Relaxed point defects in CaO (Fm-3m)

Each is one defect in a periodic cell, named by the atoms that it adds and removes. Nearby atoms may have rearranged, and its site needn't be the most stable one. Unless it was free, the lattice is the bulk crystal's, which may come from another functional.

One O vacancy (Ca27O26), loosely relaxed in r2SCAN:
53
Lattice="-7.1918 0 7.1918 0 7.1918 7.1918 -7.1918 7.1918 0" pbc="T T T"
Ca 0 0.002 0.002
O -2.399 2.393 2.391
Ca -0.035 2.396 2.391
O -4.797 4.789 2.391
O -7.199 7.179 2.393
Ca -4.791 7.156 2.394
O -4.792 2.396 4.785
O -7.192 4.791 4.789
Ca -4.794 4.796 4.792
O -2.398 4.791 4.788
O -9.59 7.188 4.788
Ca -7.189 7.191 4.784
O -4.793 7.183 4.799
Ca -2.4 7.19 4.79
Ca -9.585 9.586 4.79
O -7.197 9.587 4.798
Ca -4.79 9.589 4.824
Ca -4.793 2.395 7.15
O -7.199 2.397 7.177
O -9.588 4.793 7.19
Ca -7.189 4.79 7.186
O -4.796 4.8 7.178
O -11.986 7.18 7.179
Ca -9.591 7.193 7.186
O -7.19 7.19 7.188
Ca -4.794 7.187 7.185
O -2.399 7.189 7.186
O -9.581 9.586 7.177
Ca -7.194 9.587 7.186
O -4.795 9.585 7.189
Ca -9.592 11.981 7.192
O -7.189 11.984 7.186
Ca -9.585 4.795 9.585
O -7.199 4.798 9.583
Ca -4.799 4.823 9.584
O -9.582 7.182 9.584
Ca -7.195 7.184 9.584
O -4.791 7.19 9.584
Ca -2.395 7.19 9.582
Ca -9.554 9.583 9.582
O -7.188 9.587 9.584
Ca -4.793 9.586 9.583
O -9.58 11.994 9.585
Ca -7.192 11.983 9.584
Ca -7.191 4.789 11.98
O -7.191 7.19 11.981
Ca -4.795 7.189 11.984
O -9.577 9.583 11.987
Ca -7.191 9.586 11.984
O -11.988 11.994 11.988
Ca -9.593 11.978 11.979
Ca -9.587 9.587 14.375
Ca -11.984 11.984 14.375

One O vacancy (Ca27O26, charge +2), relaxed in HSE06:
53
Lattice="-7.1918 0 7.1918 0 7.1918 7.1918 -7.1918 7.1918 0" pbc="T T T"
O -2.408 2.397 2.392
Ca -0.188 2.397 2.392
O -4.793 4.782 2.392
Ca -4.794 7.004 2.391
O -7.148 7.234 2.391
O -4.793 7.235 4.745
O -7.147 9.589 4.746
O -4.794 2.397 4.778
Ca -9.586 4.795 4.79
O -7.183 4.787 4.781
Ca -4.794 4.798 4.793
O -2.404 4.787 4.781
O -9.596 7.199 4.78
Ca -7.192 7.19 4.79
Ca -9.584 9.588 4.793
Ca -4.794 9.589 4.977
Ca -4.793 2.397 6.999
O -7.147 2.397 7.23
O -9.595 4.786 7.193
Ca -7.193 4.796 7.184
O -4.793 4.751 7.229
Ca -2.394 4.796 7.184
O -11.985 7.234 7.229
Ca -9.586 7.189 7.184
O -7.183 7.199 7.193
Ca -4.793 7.188 7.182
O -2.404 7.199 7.193
O -9.631 9.588 7.23
Ca -7.195 9.589 7.182
O -4.793 9.589 7.198
O -7.183 11.978 7.193
Ca -9.585 4.798 9.583
O -7.147 4.751 9.583
Ca -4.793 4.982 9.583
O -9.631 7.234 9.582
Ca -7.194 7.188 9.583
O -4.794 7.203 9.583
Ca -9.4 9.589 9.584
O -7.179 9.588 9.583
Ca -4.794 9.589 9.584
O -9.631 11.943 9.583
Ca -7.195 11.99 9.583
Ca -9.584 14.379 9.583
O -9.632 9.589 11.937
O -11.986 11.943 11.938
Ca -7.193 4.796 11.982
Ca -9.586 7.189 11.982
O -7.184 7.199 11.973
Ca -7.195 9.589 11.985
Ca -11.985 14.379 11.984
Ca -7.193 7.19 14.376
Ca -9.584 9.588 14.374
Ca -11.986 11.99 14.374

One O vacancy (Ca27O26, charge +1, atomic moments summing to 0.2 μB), relaxed in HSE06:
53
Lattice="-7.1918 0 7.1918 0 7.1918 7.1918 -7.1918 7.1918 0" pbc="T T T"
O -2.398 2.395 2.392
Ca -0.108 2.398 2.392
O -4.794 4.791 2.393
Ca -4.79 7.082 2.393
O -7.172 7.208 2.391
O -4.793 2.396 4.787
O -7.186 4.79 4.785
Ca -4.793 4.797 4.793
O -2.399 4.79 4.785
O -9.591 7.194 4.785
Ca -7.19 7.19 4.787
O -4.792 7.208 4.773
Ca -9.585 9.588 4.793
O -7.173 9.589 4.773
Ca -4.793 9.588 4.902
Ca -4.792 2.397 7.078
O -7.172 2.397 7.204
O -9.591 4.79 7.19
Ca -7.191 4.795 7.184
O -4.793 4.777 7.204
Ca -2.395 4.794 7.187
O -11.983 7.208 7.204
Ca -9.586 7.19 7.184
O -7.186 7.195 7.19
Ca -4.792 7.189 7.185
O -2.398 7.195 7.189
O -9.604 9.588 7.204
Ca -7.192 9.589 7.185
O -4.792 9.588 7.191
O -7.186 11.982 7.189
Ca -9.584 4.798 9.583
O -7.172 4.776 9.583
Ca -4.794 4.903 9.584
O -9.604 7.208 9.583
Ca -7.193 7.187 9.583
O -4.791 7.193 9.584
Ca -9.477 9.586 9.584
O -7.187 9.589 9.584
Ca -4.793 9.588 9.585
O -9.605 11.968 9.583
Ca -7.192 11.988 9.583
Ca -9.585 14.38 9.583
Ca -7.191 4.795 11.982
Ca -9.586 7.189 11.982
O -7.186 7.195 11.977
O -9.605 9.587 11.964
Ca -7.193 9.588 11.984
O -11.985 11.968 11.965
Ca -9.586 11.986 11.98
Ca -11.984 14.38 11.985
Ca -7.19 7.191 14.378
Ca -9.585 9.588 14.376
Ca -11.984 11.988 14.376

One O vacancy (Ca27O26), relaxed in HSE06:
53
Lattice="-7.1918 0 7.1918 0 7.1918 7.1918 -7.1918 7.1918 0" pbc="T T T"
O -2.403 2.392 2.392
Ca -0.05 2.4 2.393
O -4.796 4.785 2.392
Ca -4.788 7.14 2.391
O -7.199 7.182 2.391
O -4.794 2.395 4.783
Ca -2.396 2.394 4.79
O -7.19 4.791 4.788
Ca -4.794 4.793 4.79
O -2.398 4.79 4.787
Ca 0.001 4.791 4.791
O -9.59 7.19 4.788
Ca -7.189 7.192 4.785
O -4.792 7.181 4.797
O -7.2 9.588 4.798
Ca -4.795 9.586 4.84
Ca -4.794 2.394 7.137
O -7.2 2.396 7.179
O -9.59 4.79 7.188
Ca -7.19 4.791 7.185
O -4.795 4.799 7.178
Ca -14.38 7.191 7.19
O -11.984 7.181 7.178
Ca -9.589 7.19 7.185
O -7.189 7.191 7.188
Ca -4.793 7.187 7.186
O -2.397 7.19 7.187
O -9.581 9.585 7.179
Ca -7.192 9.587 7.186
O -4.794 9.586 7.193
Ca -9.59 11.981 7.191
O -7.19 11.983 7.187
Ca -9.587 4.794 9.584
O -7.199 4.801 9.584
Ca -4.799 4.841 9.584
O -9.58 7.181 9.583
Ca -7.192 7.188 9.584
O -4.791 7.196 9.584
Ca -2.397 7.189 9.584
Ca -9.539 9.582 9.584
O -7.185 9.589 9.584
Ca -4.794 9.586 9.584
O -9.58 11.992 9.584
Ca -7.191 11.984 9.583
Ca -9.589 7.19 11.982
O -7.189 7.191 11.978
Ca -4.793 7.188 11.982
O -9.582 9.585 11.99
Ca -7.193 9.587 11.982
O -11.987 11.991 11.989
Ca -9.59 11.982 11.977
Ca -9.588 9.586 14.378
Ca -11.986 11.985 14.377
